Relaxed crystal structures

Ca2InTaO6 (P21/c), relaxed in r2SCAN:
{"group": "P2_1/c", "cell": {"a": 5.512, "b": 5.717, "c": 9.631, "beta": 124.73}, "sites": [["Ca", "4e", 0.2331, 0.0546, 0.7474], ["In", "2a", 0, 0, 0], ["Ta", "2d", 0.5, 0, 0.5], ["O", "4e", 0.1565, 0.1896, 0.4487], ["O", "4e", 0.2551, 0.7123, 0.4404], ["O", "4e", 0.3669, 0.0407, 0.2611]]}

CaLaMgTaO6 (P21), relaxed in r2SCAN:
{"group": "P2_1", "cell": {"a": 5.539, "b": 5.632, "c": 9.632, "beta": 124.98}, "sites": [["Ca", "2a", 0.2355, 0.048, 0.497], ["La", "2a", 0.7585, 0.9648, 0], ["Mg", "2a", -0.0057, 0.003, 0.7441], ["Ta", "2a", 0.5126, 0.0033, 0.2631], ["O", "2a", 0.1699, 0.2089, 0.2043], ["O", "2a", 0.8299, 0.8026, 0.2939], ["O", "2a", 0.2427, 0.7228, 0.2005], ["O", "2a", 0.7432, 0.2916, 0.2979], ["O", "2a", 0.3385, 0.0217, 0.0069], ["O", "2a", 0.6492, 0.9688, 0.4958]]}

CaLaMgSbO6 (P21), relaxed in r2SCAN:
{"group": "P2_1", "cell": {"a": 5.548, "b": 5.627, "c": 9.638, "beta": 125}, "sites": [["Ca", "2a", 0.2355, 0.048, 0.4976], ["La", "2a", 0.7571, 0.9672, -0.0006], ["Mg", "2a", -0.0101, 0.0039, 0.7396], ["Sb", "2a", 0.5069, 0.0035, 0.2592], ["O", "2a", 0.1706, 0.2114, 0.2038], ["O", "2a", 0.8276, 0.8019, 0.292], ["O", "2a", 0.2401, 0.7244, 0.2003], ["O", "2a", 0.7403, 0.2923, 0.2952], ["O", "2a", 0.3342, 0.0191, 0.0074], ["O", "2a", 0.6475, 0.9669, 0.495]]}

CaLaMgSbO6 (Pc), relaxed in r2SCAN:
{"group": "Pc", "cell": {"a": 5.542, "b": 5.629, "c": 9.633, "beta": 125.05}, "sites": [["Ca", "2a", 0, 0.2037, 0], ["La", "2a", 0.4782, 0.2862, 0.4987], ["Mg", "2a", 0.2381, 0.2495, 0.75], ["Sb", "2a", 0.7366, 0.2497, 0.2483], ["O", "2a", 0.0629, 0.0429, 0.2916], ["O", "2a", 0.4043, 0.4515, 0.203], ["O", "2a", 0.4876, 0.0331, 0.704], ["O", "2a", 0.5842, 0.2723, 0.0052], ["O", "2a", 0.9004, 0.2223, 0.4933], ["O", "2a", 0.9853, 0.4639, 0.7976]]}
